Relaxed structures from a DFT study of SiF3I adsorbed on Si-terminated Mo3Si(110)

They can include metastable forms and reference structures, such as a clean host or a free molecule. Learned potentials proposed many of the starting structures, and made any amorphous part.

A slab (F3IMo48Si25), relaxed in rev-vdW-DF2 with the first 32 atoms held:
77
Lattice="11.9807 0 0 -3.9936 11.2955 0 0 0 25" pbc="T T F"
Si 5.99 0 6
Si 9.984 1.412 6
Si 1.997 2.824 6
Si 5.99 4.236 6
Si -1.997 5.648 6
Si 1.997 7.06 6
Si 5.99 8.472 6
Si -1.997 9.884 6
Mo 0.499 0.706 6.865
Mo 3.494 0.706 6.865
Mo -0.499 3.53 6.865
Mo 8.486 3.53 6.865
Mo 4.493 6.354 6.865
Mo 7.488 6.354 6.865
Mo 0.499 9.178 6.865
Mo 3.494 9.178 6.865
Mo 7.987 0.706 7.729
Mo 5.99 2.118 7.729
Mo 3.994 3.53 7.729
Mo 1.997 4.942 7.729
Mo 0 6.354 7.729
Mo -1.997 7.766 7.729
Mo 7.987 9.178 7.729
Mo 5.99 10.589 7.729
Mo 1.498 2.118 8.594
Mo 10.483 2.118 8.594
Mo 6.489 4.942 8.594
Mo 9.485 4.942 8.594
Mo 2.496 7.766 8.594
Mo 5.491 7.766 8.594
Mo -1.498 10.589 8.594
Mo 1.498 10.589 8.594
Si 0.005 0.013 9.438
Si 3.986 1.397 9.437
Si 7.991 2.828 9.45
Si -0.009 4.223 9.433
Si 4.005 5.657 9.439
Si 7.978 7.047 9.434
Si 0.009 8.484 9.435
Si 3.98 9.87 9.438
Mo 9.411 0.631 10.312
Mo 6.551 0.792 10.328
Mo 5.449 3.437 10.319
Mo 2.555 3.616 10.315
Mo 1.437 6.268 10.316
Mo -1.437 6.438 10.32
Mo -2.557 9.091 10.316
Mo 6.55 9.262 10.316
Mo 1.992 0.701 11.158
Mo 0.002 2.12 11.155
Mo 9.982 3.533 11.16
Mo 7.992 4.944 11.16
Mo 5.993 6.358 11.156
Mo 3.991 7.76 11.16
Mo 1.993 9.174 11.161
Mo -0.003 10.583 11.159
Mo 4.428 2.031 12.078
Mo 0.452 4.877 12.104
Mo 3.527 5.003 12.109
Mo 8.441 7.699 12.104
Mo -0.451 7.832 12.101
Mo 4.438 10.51 12.086
Mo 7.536 10.643 12.108
Mo 7.556 2.209 12.21
Si 6.035 0.068 12.686
Si 9.96 1.332 12.656
Si 2.037 2.883 12.686
Si 5.918 4.188 12.667
Si -1.954 5.707 12.692
Si 1.95 6.995 12.689
Si 6.034 8.531 12.685
Si -2.042 9.817 12.688
I 7.681 2.731 15.179
F 4.466 10.795 15.695
F 10.503 1.039 16.002
Si 8.944 0.906 16.237
F 8.677 0.955 17.797

A slab (F3IMo48Si25), relaxed in rev-vdW-DF2 with the first 32 atoms held:
77
Lattice="11.9807 0 0 -3.9936 11.2955 0 0 0 25" pbc="T T F"
Si 5.99 0 6
Si 9.984 1.412 6
Si 1.997 2.824 6
Si 5.99 4.236 6
Si -1.997 5.648 6
Si 1.997 7.06 6
Si 5.99 8.472 6
Si -1.997 9.884 6
Mo 0.499 0.706 6.865
Mo 3.494 0.706 6.865
Mo -0.499 3.53 6.865
Mo 8.486 3.53 6.865
Mo 4.493 6.354 6.865
Mo 7.488 6.354 6.865
Mo 0.499 9.178 6.865
Mo 3.494 9.178 6.865
Mo 7.987 0.706 7.729
Mo 5.99 2.118 7.729
Mo 3.994 3.53 7.729
Mo 1.997 4.942 7.729
Mo 0 6.354 7.729
Mo -1.997 7.766 7.729
Mo 7.987 9.178 7.729
Mo 5.99 10.589 7.729
Mo 1.498 2.118 8.594
Mo 10.483 2.118 8.594
Mo 6.489 4.942 8.594
Mo 9.485 4.942 8.594
Mo 2.496 7.766 8.594
Mo 5.491 7.766 8.594
Mo -1.498 10.589 8.594
Mo 1.498 10.589 8.594
Si 0.009 0.013 9.434
Si 3.983 1.403 9.438
Si 7.996 2.837 9.434
Si -0.003 4.231 9.449
Si 4.002 5.665 9.438
Si 7.982 7.046 9.439
Si 0.012 8.483 9.437
Si 3.985 9.871 9.435
Mo 9.425 0.621 10.32
Mo 6.551 0.792 10.316
Mo 5.431 3.445 10.316
Mo 2.542 3.625 10.312
Mo 1.437 6.267 10.328
Mo -1.424 6.425 10.319
Mo -2.557 9.093 10.315
Mo 6.55 9.263 10.316
Mo 1.996 0.703 11.155
Mo -0.004 2.119 11.16
Mo 9.984 3.524 11.16
Mo 7.984 4.938 11.156
Mo 5.995 6.358 11.16
Mo 3.996 7.771 11.161
Mo 2.002 9.183 11.158
Mo 0.003 10.596 11.158
Mo 4.458 2.056 12.108
Mo 7.536 2.183 12.104
Mo 3.551 5.02 12.087
Mo 8.44 7.715 12.109
Mo -0.439 7.856 12.077
Mo 4.445 10.522 12.1
Mo 7.533 10.655 12.104
Mo 0.436 4.847 12.21
Si 6.038 0.065 12.688
Si 9.942 1.352 12.692
Si 2.064 2.873 12.655
Si 5.949 4.174 12.686
Si -1.976 5.732 12.668
Si 1.947 6.995 12.686
Si 6.036 8.538 12.689
Si -2.039 9.826 12.686
I -0.009 4.562 15.177
F 3.299 4.921 15.678
F 2.54 2.479 16.002
Si 2.14 3.993 16.228
F 2.01 4.236 17.788

A slab (F3IMo48Si25), relaxed in rev-vdW-DF2 with the first 32 atoms held:
77
Lattice="11.9807 0 0 -3.9936 11.2955 0 0 0 25" pbc="T T F"
Si 5.99 0 6
Si 9.984 1.412 6
Si 1.997 2.824 6
Si 5.99 4.236 6
Si -1.997 5.648 6
Si 1.997 7.06 6
Si 5.99 8.472 6
Si -1.997 9.884 6
Mo 0.499 0.706 6.865
Mo 3.494 0.706 6.865
Mo -0.499 3.53 6.865
Mo 8.486 3.53 6.865
Mo 4.493 6.354 6.865
Mo 7.488 6.354 6.865
Mo 0.499 9.178 6.865
Mo 3.494 9.178 6.865
Mo 7.987 0.706 7.729
Mo 5.99 2.118 7.729
Mo 3.994 3.53 7.729
Mo 1.997 4.942 7.729
Mo 0 6.354 7.729
Mo -1.997 7.766 7.729
Mo 7.987 9.178 7.729
Mo 5.99 10.589 7.729
Mo 1.498 2.118 8.594
Mo 10.483 2.118 8.594
Mo 6.489 4.942 8.594
Mo 9.485 4.942 8.594
Mo 2.496 7.766 8.594
Mo 5.491 7.766 8.594
Mo -1.498 10.589 8.594
Mo 1.498 10.589 8.594
Si 0.009 0.012 9.436
Si 3.98 1.398 9.437
Si 7.994 2.837 9.438
Si -0.009 4.219 9.439
Si 3.998 5.654 9.449
Si 7.976 7.046 9.435
Si 0.01 8.482 9.437
Si 3.985 9.87 9.434
Mo 9.425 0.62 10.317
Mo 6.551 0.79 10.316
Mo 5.421 3.454 10.312
Mo 2.557 3.617 10.326
Mo 1.449 6.261 10.311
Mo -1.439 6.439 10.316
Mo -2.557 9.092 10.316
Mo 6.548 9.26 10.321
Mo 1.993 0.703 11.161
Mo -0.002 2.114 11.162
Mo 9.98 3.525 11.161
Mo 7.989 4.943 11.158
Mo 5.988 6.355 11.167
Mo 3.993 7.764 11.162
Mo 1.997 9.18 11.156
Mo -0.003 10.584 11.159
Mo 4.44 2.035 12.081
Mo 7.536 2.17 12.108
Mo 0.443 4.868 12.088
Mo 8.44 7.701 12.104
Mo -0.465 7.829 12.107
Mo 4.447 10.524 12.103
Mo 7.536 10.657 12.101
Mo 3.553 5.029 12.191
Si 6.033 0.059 12.685
Si 9.94 1.346 12.69
Si 2.048 2.891 12.685
Si 5.962 4.145 12.662
Si -1.955 5.709 12.686
Si 1.926 7.008 12.66
Si 6.033 8.534 12.693
Si -2.044 9.819 12.689
I 4.008 5.578 15.24
F 0.719 5.045 15.654
F 2.149 2.985 16.213
Si 2.072 4.561 16.314
F 2.054 4.963 17.843

A slab (F3IMo48Si25), relaxed in rev-vdW-DF2 with the first 32 atoms held:
77
Lattice="11.9807 0 0 -3.9936 11.2955 0 0 0 25" pbc="T T F"
Si 5.99 0 6
Si 9.984 1.412 6
Si 1.997 2.824 6
Si 5.99 4.236 6
Si -1.997 5.648 6
Si 1.997 7.06 6
Si 5.99 8.472 6
Si -1.997 9.884 6
Mo 0.499 0.706 6.865
Mo 3.494 0.706 6.865
Mo -0.499 3.53 6.865
Mo 8.486 3.53 6.865
Mo 4.493 6.354 6.865
Mo 7.488 6.354 6.865
Mo 0.499 9.178 6.865
Mo 3.494 9.178 6.865
Mo 7.987 0.706 7.729
Mo 5.99 2.118 7.729
Mo 3.994 3.53 7.729
Mo 1.997 4.942 7.729
Mo 0 6.354 7.729
Mo -1.997 7.766 7.729
Mo 7.987 9.178 7.729
Mo 5.99 10.589 7.729
Mo 1.498 2.118 8.594
Mo 10.483 2.118 8.594
Mo 6.489 4.942 8.594
Mo 9.485 4.942 8.594
Mo 2.496 7.766 8.594
Mo 5.491 7.766 8.594
Mo -1.498 10.589 8.594
Mo 1.498 10.589 8.594
Si 0.009 0.013 9.435
Si 3.98 1.398 9.438
Si 7.992 2.837 9.438
Si -0.007 4.221 9.437
Si 3.997 5.652 9.449
Si 7.978 7.047 9.434
Si 0.011 8.481 9.439
Si 3.984 9.87 9.434
Mo 9.424 0.62 10.316
Mo 6.55 0.79 10.316
Mo 5.417 3.454 10.312
Mo 2.558 3.616 10.328
Mo 1.455 6.261 10.319
Mo -1.438 6.44 10.315
Mo -2.556 9.092 10.316
Mo 6.55 9.262 10.32
Mo 1.993 0.702 11.161
Mo -0.003 2.112 11.159
Mo 9.979 3.525 11.158
Mo 7.989 4.944 11.155
Mo 5.989 6.357 11.16
Mo 3.999 7.768 11.16
Mo 2 9.182 11.156
Mo -0.003 10.584 11.16
Mo 4.438 2.039 12.087
Mo 7.535 2.171 12.108
Mo 0.435 4.855 12.077
Mo 8.439 7.701 12.104
Mo -0.467 7.827 12.109
Mo 4.448 10.523 12.104
Mo 7.535 10.656 12.101
Mo 3.563 5.034 12.21
Si 6.034 0.06 12.685
Si 9.938 1.345 12.688
Si 2.041 2.893 12.686
Si 5.967 4.156 12.655
Si -1.956 5.707 12.686
Si 1.924 7.012 12.668
Si 6.033 8.531 12.692
Si -2.044 9.819 12.689
I 3.687 5.554 15.175
F 4.476 2.321 15.679
F 6.514 3.868 16
Si 4.953 3.728 16.227
F 4.681 3.768 17.787
